Relaxed structures: amorphous SiO2/HfO2 with an oxide layer of 75% W and 25% Th

Each slab has the added oxide between SiO2 below and HfO2 above. Learned potentials melted, quenched and relaxed it. DFT then relaxed only its middle, for up to 12 steps.

A slab (Hf24O118Si24Th2W6), relaxed in r2SCAN:
174
Lattice="10.5 0 0 0 10.5 0 0 0 31" pbc="T T F"
O 8.393 4.509 5.43
O 8.244 7.063 5.42
O 7.973 9.884 5.504
O 0.347 5.81 5.641
O 7.394 2.097 5.772
O 5.726 4.216 5.905
O 3.001 4.612 5.934
Si 9.213 5.822 5.956
O 9.852 1.128 6.108
Si 7.237 3.66 6.208
Si 8.248 0.815 6.28
Si 8.273 8.459 6.261
O 0.649 3.451 6.351
Si 1.443 4.853 6.444
O 4.195 2.248 6.541
Si 4.308 3.884 6.628
O 9.821 8.393 6.698
Si 0.405 1.994 6.988
O 1.873 1.411 7.239
O 1.326 9.439 7.508
Si 3.43 1.327 7.629
O 9.158 5.789 7.583
O 7.431 8.527 7.677
O 3.8 10.243 7.733
O 7.784 0.582 7.834
O 7.485 3.846 7.821
O 1.698 5.361 7.975
Si 0.031 8.687 8.101
O 4.382 4.26 8.232
O 3.086 7.684 8.295
O 10.147 2.132 8.384
Si 2.68 9.255 8.356
Si 8.338 4.94 8.679
Si 7.905 9.722 8.715
Si 1.965 6.646 8.914
O 0.535 7.417 8.971
O 9.495 9.501 9.045
O 3.798 1.893 9.101
Si 4.287 3.36 9.576
O 7.392 5.864 9.57
O 9.355 4.182 9.708
Si 9.829 2.63 9.867
O 2.263 9.731 9.912
O 7.158 9.588 10.123
O 5.711 3.252 10.348
O 2.353 6.39 10.421
O 4.673 9.662 10.408
O 8.651 1.774 10.575
O 3.205 3.983 10.598
O 0.642 2.433 10.828
O 5.809 7.312 10.925
Si 5.966 8.917 10.958
Si 7.098 6.308 11.089
Si 3.269 9.725 11.191
O 8.229 7.254 11.714
Si 6.057 3.523 11.918
Si 2.268 6.977 11.922
O 6.781 4.999 12.025
O 3.094 8.379 12.08
Si 8.475 1.614 12.207
Si 3.18 4.27 12.198
O 3.351 0.429 12.291
O 0.774 7.297 12.372
O 7.012 2.348 12.516
Si 0.676 2.521 12.459
O 5.965 9.323 12.566
O 8.758 0.105 12.659
O 4.61 3.645 12.67
O 3.101 5.816 12.704
O 1.804 3.639 12.799
O 9.609 2.659 12.877
Th 9.474 8.303 13.165
O 1.201 1.242 13.341
Si 2.725 0.858 13.74
W 6.037 8.839 14.336
O 8.636 6.583 14.375
O 3.532 2.01 14.544
O 5.753 7.115 14.596
O 7.701 9.133 14.655
O 2.579 10.003 14.69
O 5.774 3.719 14.996
O 0.626 8.014 15.058
O 5.066 9.859 15.429
Th 7.344 5.522 15.567
W 1.992 8.699 15.866
W 4.492 2.972 15.99
O 8.505 3.59 16.256
O 3.04 7.374 16.434
O 3.395 4.263 16.526
O 9.27 9.386 16.583
O 7.287 0.934 16.66
O 4.209 1.355 16.893
O 1.05 5.499 17.186
O 6.614 8.696 17.186
W 8.437 2.138 17.286
O 8.71 6.703 17.344
O 1.337 9.46 17.311
O 5.666 3.206 17.458
O 6.005 5.941 17.51
Hf 5.42 10.414 17.504
O 10.087 1.585 17.716
W 8.343 8.596 17.764
Hf 2.794 5.737 17.975
Hf 10.285 6.024 18.577
O 3.916 9.775 18.589
O 7.706 2.473 18.87
O 9.813 4.023 19.032
O 9.856 8.096 19.02
O 8.15 9.981 19.05
O 1.642 7.131 19.1
O 4.303 7.182 19.07
O 1.937 4.162 19.311
W 5.923 6.238 19.287
O 1.784 0.731 19.437
O 5.79 0.88 19.378
O 4.388 4.727 19.448
Hf 1.164 9.223 19.395
Hf 0.664 2.423 19.48
Hf 5.664 3.036 19.457
O 7.277 7.452 19.507
O 6.959 4.718 19.763
Hf 3.852 0.325 20.292
O 9.428 1.966 20.537
O 4.017 2.413 20.553
O 9.526 5.922 20.56
Hf 7.768 0.709 20.686
Hf 8.648 3.977 20.733
Hf 8.821 7.964 20.897
O 10.349 9.659 20.905
Hf 3.875 7.755 21.008
O 2.453 9.239 20.954
Hf 2.923 4.123 21.093
O 6.839 2.558 21.169
O 5.492 6.389 21.182
O 5 9.472 21.19
O 1.419 2.715 21.371
O 2.531 6.204 21.607
O 7.779 9.452 21.72
O 7.861 6.835 22.33
O 10.181 7.812 22.518
O 9.579 3.843 22.597
O 4.476 4.279 22.797
O 7.107 0.897 22.906
O 9.814 1.002 22.935
O 7.005 4.344 22.916
O 4.544 7.749 22.921
Hf 0.401 9.809 22.871
O 4.494 0.899 22.957
O 1.722 4.372 23.14
Hf 1.053 6.368 23.123
Hf 5.984 2.626 23.293
Hf 6.09 6.159 23.323
Hf 0.652 2.57 23.4
O 1.794 0.713 23.464
Hf 5.891 9.838 23.635
O 1.816 8.316 23.67
Hf 8.665 7.58 23.994
O 6.689 8.107 24.124
Hf 8.576 4.272 24.318
O 9.969 6.005 24.33
Hf 3.27 4.375 24.442
O 9.404 9.48 24.433
Hf 8.444 0.959 24.471
Hf 3.369 1.095 24.603
Hf 3.51 7.721 24.579
O 4.617 2.696 24.833
O 7.338 2.711 24.801
O 7.539 5.946 24.82
O 4.695 5.987 24.842
O 2.241 6.13 24.884
O 9.813 2.629 24.952
O 2.139 2.705 25.005
O 4.071 9.676 25.028
O 6.828 0.016 25.21

A slab (Hf24O118Si24Th2W6), relaxed in r2SCAN:
174
Lattice="10.5 0 0 0 10.5 0 0 0 30" pbc="T T F"
O 4.413 2.258 5.029
O 3.94 5.146 5.079
O 2.058 3.404 5.218
O 4.41 7.723 5.333
O 5.436 10.142 5.421
O 2.868 0.084 5.49
O 1.858 6.798 5.489
O 9.622 7.086 5.537
Si 3.628 3.621 5.563
O 0.536 1.276 5.727
O 7.02 7.79 5.695
Si 4.308 0.776 5.778
Si 3.434 6.524 5.815
O 0.703 9.109 5.908
Si 5.616 8.594 5.984
Si 0.883 2.815 6.147
O 10.113 3.799 6.059
O 7.891 5.193 6.168
Si 0.564 7.515 6.165
Si 1.424 10.497 6.226
Si 8.194 6.815 6.289
Si 8.693 3.921 6.832
O 8.135 2.381 6.88
O 3.928 3.719 7.152
O 4.317 1.161 7.37
O 3.536 6.479 7.425
O 5.439 8.671 7.601
O 1.507 2.741 7.663
O 1.609 0.13 7.848
O 0.491 7.145 7.762
O 6.822 0.281 7.898
O 8.406 7.182 7.869
Si 4.563 2.6 8.107
Si 7.302 1.797 8.164
O 6.127 2.892 8.204
O 8.848 4.271 8.393
Si 1.221 1.483 8.651
Si 9.74 7.282 8.808
Si 6.03 9.64 8.752
Si 3.765 6.207 9.013
O 10.181 1.424 9.086
O 2.471 5.282 9.387
O 5.16 5.383 9.353
O 4.041 2.376 9.585
O 9.861 8.665 9.622
O 4.888 10.425 9.611
O 7.877 1.796 9.712
O 6.879 8.724 9.769
Si 9.053 4.721 9.905
O 9.309 6.304 10.001
O 3.784 7.562 9.961
O 2.032 1.303 10.06
Si 3.683 0.853 10.329
O 0.09 4.229 10.283
Si 9.282 1.451 10.435
O 7.598 4.407 10.576
Si 1.471 5.023 10.62
Si 6.085 5.051 10.686
O 9.2 0.011 11.228
O 1.088 6.459 11.218
Si 6.671 8.051 11.242
Si 9.451 8.929 11.16
O 3.082 9.978 11.157
O 6.382 6.484 11.34
Si 3.795 8.532 11.311
O 9.935 2.204 11.695
O 5.126 4.139 11.652
O 2.402 4.213 11.704
O 4.291 1.567 11.804
O 8.163 8.265 11.88
O 5.326 8.705 11.872
O 0.317 8.796 12.078
W 3.698 3.143 12.452
Si 1.295 7.477 12.453
O 2.867 7.849 12.46
Th 0.604 0.764 12.999
O 2.294 2.217 13.27
O 0.782 6.886 13.793
O 4.235 3.708 14.127
O 7.08 3.686 14.436
O 9.654 1.096 14.668
O 9.452 5.071 14.653
O 1.263 9.855 14.718
O 1.501 4.406 15.293
W 8 4.455 15.644
Hf 0.396 6.123 15.578
W 3.106 3.739 15.696
O 7.595 6.389 15.746
O 1.951 7.508 16.131
O 9.879 8.03 16.122
O 7.463 0.745 16.309
O 2.886 2.183 16.346
W 9.112 1.256 16.41
O 9.179 3.056 16.442
W 1.466 9.195 16.421
O 7.045 8.705 16.671
O 2.964 9.992 16.849
O 10.45 0.008 16.944
O 3.638 4.825 16.95
W 8.299 7.531 16.978
O 6.894 4.388 17.082
O 9.822 5.696 17.242
O 8.831 1.195 18.513
O 1.3 8.88 18.453
O 7.82 6.634 18.557
O 8.782 8.874 18.561
Th 6.668 10.212 18.579
O 4.814 1.008 18.719
O 1.56 3.674 18.711
O 4.853 8.927 18.7
O 1.607 6.185 18.839
O 4.977 3.679 18.862
O 4.975 6.191 18.921
O 1.511 0.877 18.957
O 8.555 4.011 19.038
Hf 3.246 10.206 19.037
Hf 6.63 4.854 19.117
Hf 10.433 4.853 19.053
Hf 3.301 4.905 19.153
Hf 10.313 10.223 19.168
Hf 1.559 2.343 20.342
Hf 5.002 2.296 20.328
Hf 8.528 2.439 20.346
Hf 1.473 7.545 20.295
Hf 4.97 7.606 20.295
Hf 8.442 7.616 20.354
O 6.774 8.73 20.383
O 3.111 8.731 20.452
O 6.831 0.969 20.587
O 10.357 3.436 20.608
O 3.245 3.475 20.633
O 6.73 3.455 20.634
O 10.138 6.187 20.608
O 10.275 8.733 20.584
O 3.301 0.914 20.779
O 10.148 0.933 20.788
O 3.234 6.21 20.803
O 6.817 6.198 20.8
O 1.495 2.08 22.433
O 4.997 2.078 22.43
O 8.497 2.078 22.431
O 1.495 7.331 22.44
O 4.995 7.329 22.435
O 8.5 7.328 22.438
O 1.498 4.805 22.633
O 4.997 4.804 22.631
O 8.499 4.803 22.631
O 1.498 10.053 22.63
O 4.998 10.052 22.628
O 8.502 10.051 22.63
Hf 3.248 0.667 22.916
Hf 6.75 0.666 22.915
Hf 10.249 0.667 22.917
Hf 3.247 5.919 22.923
Hf 6.749 5.917 22.922
Hf 10.248 5.919 22.924
Hf 1.497 3.331 24.019
Hf 4.997 3.329 24.016
Hf 8.498 3.329 24.017
Hf 1.498 8.584 24.023
Hf 4.999 8.582 24.019
Hf 8.5 8.581 24.021
O 3.25 2.036 24.386
O 6.748 2.037 24.384
O 10.245 2.035 24.389
O 3.247 4.477 24.446
O 6.748 4.477 24.444
O 10.248 4.476 24.447
O 3.253 7.288 24.395
O 6.745 7.288 24.39
O 10.246 7.286 24.399
O 3.247 9.729 24.443
O 6.75 9.729 24.442
O 10.25 9.728 24.446

A slab (Hf24O118Si24Th2W6), relaxed in r2SCAN:
174
Lattice="10.5 0 0 0 10.5 0 0 0 31" pbc="T T F"
O 0.461 9.756 5.429
O 0.655 1.933 5.535
O 9.621 7.134 5.625
O 3.019 0.403 5.862
O 9.746 4.379 5.929
Si 1.363 0.512 6.039
Si 9.87 8.713 6.123
O 8.379 9.39 6.113
Si 10.28 2.947 6.52
O 5.738 10.232 6.542
Si 9.252 5.818 6.572
Si 4.124 10.233 6.92
O 7.651 5.815 6.978
O 3.642 8.702 6.98
O 8.962 2.128 7.058
O 4.944 6.432 7.056
Si 7.14 9.61 7.17
O 2.16 6.698 7.519
O 0.056 8.493 7.576
O 1.25 0.537 7.655
Si 3.674 7.267 7.691
O 0.745 3.134 7.835
Si 6.43 6.566 7.77
O 6.796 8.162 7.834
O 10.139 5.967 7.929
Si 0.728 7.141 8.171
O 7.773 0.113 8.283
O 4.055 0.388 8.413
Si 8.644 1.46 8.509
Si 0.999 1.764 8.692
O 10.065 1.296 9.299
O 6.143 5.999 9.292
O 3.961 7.389 9.286
O 7.781 2.304 9.613
Si 3.383 0.661 9.832
O 2.195 1.77 9.754
O 0.648 7.022 9.817
O 2.795 9.705 10.277
O 8.639 5.884 10.461
Si 7.142 6.504 10.557
Si 3.595 8.319 10.576
O 4.56 1.284 10.721
O 7.511 8.09 10.658
Si 10.227 6.108 10.872
O 7.938 0.147 11.062
O 0.187 4.56 11.099
Si 7.978 1.755 11.151
O 5.087 3.93 11.3
O 4.963 8.801 11.297
O 2.787 7.461 11.682
Si 5.136 2.365 11.752
O 9.319 2.365 11.781
Si 7.97 9.203 11.751
O 6.293 6.121 11.908
O 6.693 2.101 12.07
Si 10.387 3.472 12.282
O 10.435 6.796 12.311
O 9.475 9.1 12.304
Si 5.34 4.971 12.527
O 1.358 2.885 12.637
Si 5.306 8.942 12.872
O 3.776 5.405 12.985
O 6.904 9.052 12.995
O 4.237 2.342 13.076
Si 3.179 6.953 13.181
O 4.66 10.34 13.441
W 0.246 8.323 13.467
O 9.811 4.054 13.689
O 4.516 7.767 13.673
O 1.273 9.755 13.667
Hf 2.736 3.303 13.904
O 5.912 4.313 13.878
O 1.857 7.142 14.081
O 9.988 1.593 14.707
O 7.808 6.142 14.934
O 9.796 8.384 14.885
Si 9.452 3.084 14.974
W 4.504 0.577 15.128
O 2.744 1.784 15.138
O 7.845 2.997 15.12
O 2.377 4.766 15.216
Si 6.344 3.52 15.253
O 5.314 2.279 15.528
O 5.854 10.186 15.838
Th 0.929 0.447 15.911
O 3.332 10.029 15.93
O 10.232 3.616 16.3
O 6.259 4.546 16.499
W 1.76 5.939 16.488
O 0.117 6.583 16.464
W 7.36 6.157 16.581
O 1.057 8.978 16.802
O 2.944 7.172 16.933
O 7.964 7.985 16.944
O 5.711 6.926 17.142
Hf 6.133 8.918 17.629
O 8.586 5.444 17.715
Hf 9.846 8.342 17.744
O 9.442 10.377 17.683
O 1.589 4.879 17.897
O 1.897 0.508 18.019
Hf 10.136 4.127 18.253
Hf 2.584 8.924 18.272
O 6.999 0.054 18.352
O 9.018 2.433 18.44
O 4.512 9.843 18.407
O 0.962 7.764 18.974
W 8.613 0.81 19.164
O 6.52 7.995 19.391
O 0.766 2.938 19.513
O 3.865 4.175 19.503
O 3.674 7.513 19.508
Th 5.347 5.962 19.642
O 9.148 8.332 19.62
O 6.989 2.057 19.726
Hf 5.453 0.688 19.939
Hf 1.678 1.067 19.9
O 3.667 1.771 19.956
O 10.164 0.575 20.08
O 7.216 4.926 20.117
O 10.305 5.291 20.193
O 2.425 9.728 20.274
Hf 0.045 7.235 20.737
O 7.746 10.443 20.717
W 3.697 3.428 21.137
Hf 7.279 8.551 21.165
O 5.25 9.742 21.215
Hf 7.076 3.371 21.255
Hf 3.621 8.43 21.299
Hf 0.368 3.675 21.354
O 2.277 4.511 21.524
O 8.993 2.805 21.59
O 5.121 4.505 21.601
O 1.861 2.087 21.729
O 5.341 2.072 21.685
O 5.41 7.249 21.671
O 1.842 7.383 21.725
O 8.784 7.281 21.799
O 0.136 3.278 23.389
O 3.634 3.279 23.387
O 7.135 3.28 23.387
O 0.139 8.531 23.383
O 3.637 8.53 23.384
O 7.139 8.531 23.384
O 0.136 0.751 23.583
O 3.636 0.752 23.579
O 7.138 0.755 23.581
O 0.133 6.003 23.583
O 3.637 6.003 23.582
O 7.134 6.003 23.581
Hf 1.885 1.867 23.871
Hf 5.387 1.867 23.869
Hf 8.888 1.868 23.872
Hf 1.885 7.117 23.867
Hf 5.386 7.118 23.868
Hf 8.884 7.117 23.869
Hf 0.135 4.53 24.973
Hf 3.635 4.53 24.971
Hf 7.133 4.53 24.971
Hf 0.136 9.778 24.97
Hf 3.636 9.781 24.969
Hf 7.137 9.781 24.969
O 1.886 3.235 25.344
O 5.385 3.234 25.341
O 8.887 3.236 25.344
O 1.885 8.485 25.338
O 5.388 8.486 25.339
O 8.886 8.485 25.34
O 1.887 0.426 25.397
O 5.385 0.427 25.393
O 8.885 0.427 25.398
O 1.885 5.676 25.394
O 5.385 5.676 25.396
O 8.882 5.676 25.397

A slab (Hf24O118Si24Th2W6), relaxed in r2SCAN:
174
Lattice="10.5 0 0 0 10.5 0 0 0 31" pbc="T T F"
O 3.448 8.718 5.388
O 0.634 7.739 5.543
O 6.03 9.548 5.518
O 8.596 8.468 5.876
O 4.009 0.845 5.984
O 7.993 0.663 6.149
Si 2.166 7.961 6.114
Si 4.506 9.771 6.099
O 9.42 3.087 6.268
O 2.666 6.396 6.34
Si 7.485 9.611 6.29
O 9.349 5.873 6.359
Si 9.773 7.464 6.432
O 10.472 0.589 6.534
O 3.148 3.468 6.451
Si 9.185 1.55 6.827
Si 3.411 1.947 7.047
Si 2.521 4.906 7.048
Si 9.834 4.478 7.073
O 0.948 4.583 7.222
O 1.863 9.152 7.228
Si 1.078 0.036 7.589
O 2.069 1.305 7.705
O 4.611 9.432 7.697
O 7.209 9.273 7.853
O 10.144 7.732 8.009
O 4.399 2.02 8.344
O 8.902 1.745 8.427
O 3.348 5.159 8.405
O 9.188 4.302 8.561
Si 5.838 8.989 8.651
O 0.243 10.16 8.929
O 5.655 7.423 9.04
Si 10.398 8.624 9.344
Si 9.099 2.959 9.498
Si 3.976 2.027 9.908
Si 3.258 4.962 9.99
O 5.906 9.842 10.015
O 3.207 3.387 10.301
O 1.142 8.237 10.33
O 9.068 8.469 10.255
O 10.463 2.762 10.377
O 3.013 0.823 10.463
O 1.858 5.556 10.473
Si 5.761 6.701 10.489
O 7.897 3.003 10.601
O 7.201 5.979 10.587
O 4.541 5.666 10.68
O 5.293 1.97 10.827
O 9.814 5.667 11.162
O 5.7 7.853 11.649
Si 6.177 9.399 11.553
Si 0.846 5.583 11.723
Si 8.313 5.862 11.76
Si 8.894 8.637 11.873
Si 2.566 0.692 12.025
Si 0.234 2.722 11.994
Si 1.223 8.466 11.954
O 7.7 9.686 12.027
Si 7.865 3.049 12.249
O 2.351 9.593 12.331
O 1.196 1.474 12.353
Si 5.278 1.487 12.37
O 0.901 4.138 12.471
O 10.313 9.114 12.465
O 5.379 10.386 12.513
O 1.289 6.938 12.555
O 8.413 7.254 12.579
O 9.3 2.449 12.726
O 7.856 4.617 12.687
O 3.696 1.566 12.931
O 6.582 2.287 12.934
O 4.111 10.186 15.078
O 1.617 3.452 15.206
O 4.449 3.524 15.162
Th 3.083 1.535 15.819
O 6.771 5.232 15.787
O 9.775 5.16 15.812
O 1.255 10.389 16.083
O 3.711 7.651 16.193
O 6.375 9.086 16.235
O 9.631 2.529 16.532
O 7.039 2.706 16.46
W 5.55 3.703 16.545
W 4.573 9.101 16.494
O 9.024 9.566 16.533
W 0.61 3.53 16.681
W 8.289 5.585 16.689
O 4.672 2.254 17.337
W 0.073 9.843 17.296
O 1.681 2.292 17.449
O 8.236 7.214 17.393
O 3.847 10.386 17.629
O 5.234 4.74 17.986
Hf 7.41 9.025 18.044
Hf 8.268 2.27 18.078
O 8.231 4.473 18.051
O 0.587 4.639 18.102
O 0.579 8.316 18.051
O 7.202 0.601 18.186
O 10.136 0.791 18.347
O 5.492 8.187 18.371
Th 5.152 0.992 19.507
O 8.967 9.188 19.498
O 6.78 2.86 19.667
O 9.362 2.773 19.782
O 4.147 2.984 19.872
O 9.412 6.274 19.931
O 4.177 6.431 19.937
O 1.402 6.312 20.017
O 4.038 9.41 19.996
O 6.547 9.492 20.014
O 1.387 2.829 20.109
Hf 5.335 4.615 20.115
O 6.606 6.423 20.054
O 1.195 9.871 20.087
Hf 0.161 4.618 20.192
Hf 0.083 7.957 20.16
Hf 0.243 1.187 20.302
W 5.234 7.949 20.339
O 3.797 1.003 21.409
Hf 7.914 2.736 21.424
Hf 7.98 9.718 21.447
O 9.15 0.898 21.474
Hf 2.849 2.84 21.484
Hf 8.067 6.231 21.46
Hf 2.725 6.279 21.503
Hf 2.668 9.78 21.504
O 9.143 4.458 21.645
O 3.934 4.623 21.677
O 9.136 8.036 21.75
O 6.653 1.042 21.831
O 6.611 4.441 21.814
O 3.963 7.971 21.84
O 1.377 4.588 21.923
O 1.369 8.039 21.899
O 6.49 8.032 21.9
O 1.386 1.049 21.998
O 2.495 2.782 23.584
O 7.745 2.772 23.585
O 2.498 6.27 23.579
O 7.747 6.274 23.582
O 2.497 9.773 23.584
O 7.748 9.768 23.585
O 5.22 2.771 23.778
O 10.468 2.776 23.776
O 5.222 6.271 23.775
O 10.471 6.274 23.772
O 5.221 9.771 23.776
O 10.473 9.777 23.778
Hf 1.086 1.027 24.068
Hf 6.336 1.021 24.069
Hf 1.088 4.525 24.066
Hf 6.337 4.523 24.068
Hf 1.088 8.023 24.063
Hf 6.34 8.021 24.069
Hf 3.751 2.773 25.167
Hf 9.002 2.774 25.169
Hf 3.752 6.271 25.164
Hf 9.005 6.272 25.166
Hf 3.753 9.77 25.166
Hf 9.003 9.771 25.167
O 2.459 1.029 25.538
O 7.708 1.022 25.538
O 2.46 4.529 25.541
O 7.711 4.526 25.538
O 2.461 8.022 25.535
O 7.712 8.023 25.542
O 4.899 1.02 25.591
O 10.149 1.025 25.594
O 4.902 4.522 25.592
O 10.152 4.524 25.591
O 4.902 8.021 25.592
O 10.153 8.022 25.588

A slab (Hf24O118Si24Th2W6), relaxed in r2SCAN:
174
Lattice="10.5 0 0 0 10.5 0 0 0 30" pbc="T T F"
O 6.463 9.793 5.002
O 0.962 0.732 5.055
O 8.982 10.395 5.062
O 8.366 7.775 5.24
O 3.79 0.089 5.283
O 9.45 2.54 5.303
O 7.145 3.904 5.383
O 9.337 5.275 5.612
Si 7.912 9.303 5.581
Si 9.97 1.032 5.663
O 4.889 5.607 5.686
O 4.597 8.189 5.73
Si 5.062 9.721 5.84
Si 2.286 0.317 5.919
O 4.737 3.018 5.926
Si 8.681 3.822 5.95
Si 5.747 4.28 6.117
Si 9.066 6.73 6.294
Si 4.341 6.861 6.591
O 0.046 7.358 6.624
O 1.889 9.407 6.631
O 2.49 1.681 6.793
O 2.732 6.909 6.936
Si 3.699 2.698 7.115
Si 1.471 7.931 7.188
O 7.829 9.237 7.214
O 9.979 0.842 7.279
O 5.452 10.163 7.379
O 8.748 3.639 7.57
O 8.011 6.479 7.554
O 3.157 4.156 7.656
O 6.177 4.528 7.668
O 5.326 6.929 7.9
O 4.516 2.015 8.334
O 0.675 4.201 8.294
Si 6.609 5.971 8.275
Si 6.807 9.943 8.269
O 7.75 0.65 8.84
Si 9.388 0.842 8.784
Si 9.737 3.698 8.824
O 1.259 8.164 8.798
Si 2.14 4.233 8.956
O 6.585 8.762 9.359
O 9.737 2.245 9.5
O 10.306 10.29 9.559
Si 3.887 2.088 9.837
O 2.48 2.897 9.792
O 9.245 4.734 9.944
O 6.836 5.776 9.855
Si 0.58 8.973 10.027
O 2.142 5.408 10.099
O 3.449 0.647 10.342
O 4.18 8.678 10.512
O 9.828 8.125 10.649
O 4.918 2.858 10.79
Si 7.927 5.045 10.813
Si 5.795 8.705 10.764
O 1.732 9.343 11.155
Si 3.295 9.824 11.232
O 6.201 10.196 11.309
O 7.306 3.717 11.489
Si 1.932 5.688 11.689
O 8.477 6.088 11.933
O 6.075 7.578 11.865
Si 9.646 7.21 11.951
Si 5.873 3.152 12.062
O 0.602 6.537 12.069
O 3.21 6.318 12.384
O 1.584 4.286 12.594
O 4.054 10.196 12.689
Si 5.665 0.175 12.757
O 5.986 1.749 12.876
O 5.294 4.305 13.001
O 9.145 8.203 13.186
Th 5.125 6.411 13.513
O 6.624 9.796 13.765
W 1.435 4.498 14.428
W 8.051 8.794 14.557
O 6.973 7.421 14.749
O 9.014 0.032 14.81
O 0.697 6.037 14.845
O 3.763 7.425 15.05
O 0.404 3.328 15.182
O 3.047 4.284 15.227
O 5.183 0.982 15.467
O 6.717 4.857 15.85
O 9.216 8.22 15.949
O 7.284 9.879 16.345
W 9.192 0.257 16.649
O 1.67 7.88 16.617
O 9.259 2.012 16.747
W 5.464 10.314 16.711
O 0.435 10.373 16.713
O 9.274 5.137 16.817
Hf 10.47 6.888 16.798
W 3.513 7.777 16.838
O 3.49 9.957 16.809
O 5.303 8.418 16.876
Hf 3.071 4.244 17.346
O 3.909 6.021 17.26
O 1.813 2.486 17.406
O 1.317 5.096 17.35
W 7.322 4.89 17.459
Hf 10.393 3.598 17.604
Hf 2.024 0.547 17.837
O 7.309 6.531 18.085
O 5.689 0.66 18.258
O 5.841 4.072 18.297
O 8.739 10.449 18.43
O 8.476 3.659 18.569
O 10.123 7.314 18.715
O 3.175 8.009 18.714
O 3.411 3.813 19.301
O 0.816 0.346 19.365
O 3.415 0.589 19.373
O 0.314 3.868 19.603
O 5.455 7.303 19.974
Hf 5.408 0.472 20.296
O 7.052 1.754 20.313
Hf 5.379 3.93 20.299
Hf 8.597 0.371 20.429
Th 7.435 7.367 20.378
Hf 0.346 7.415 20.531
O 6.955 9.641 20.519
Hf 8.887 3.874 20.559
O 7.101 4.931 20.579
O 1.85 6.084 20.598
Hf 3.548 7.452 20.559
Hf 2.087 3.983 20.787
Hf 2.152 0.259 20.868
O 1.764 8.738 20.919
O 9.597 5.769 21.147
O 9.513 9.008 21.102
O 9.507 2.065 21.178
O 4.657 2.208 21.168
O 4.292 5.391 21.178
O 4.28 9.379 21.186
O 1.74 2.156 21.273
O 3.063 0.385 22.796
O 8.316 0.39 22.781
O 3.064 3.874 22.802
O 8.316 3.886 22.782
O 3.066 7.372 22.795
O 8.318 7.384 22.779
O 0.341 0.386 22.991
O 5.586 0.386 22.979
O 0.341 3.884 22.994
O 5.588 3.884 22.985
O 0.344 7.387 22.986
O 5.59 7.383 22.975
Hf 4.469 2.134 23.281
Hf 9.725 2.136 23.273
Hf 4.471 5.632 23.28
Hf 9.727 5.636 23.269
Hf 4.473 9.133 23.273
Hf 9.728 9.136 23.27
Hf 1.808 0.382 24.382
Hf 7.057 0.387 24.364
Hf 1.806 3.881 24.386
Hf 7.06 3.887 24.366
Hf 1.808 7.382 24.38
Hf 7.059 7.386 24.361
O 8.347 2.14 24.738
O 8.348 5.64 24.733
O 3.1 9.128 24.743
O 8.347 9.137 24.731
O 0.656 2.134 24.81
O 3.1 2.127 24.759
O 5.908 2.136 24.801
O 0.656 5.637 24.806
O 3.099 5.631 24.754
O 5.909 5.639 24.801
O 0.657 9.134 24.808
O 5.908 9.136 24.794
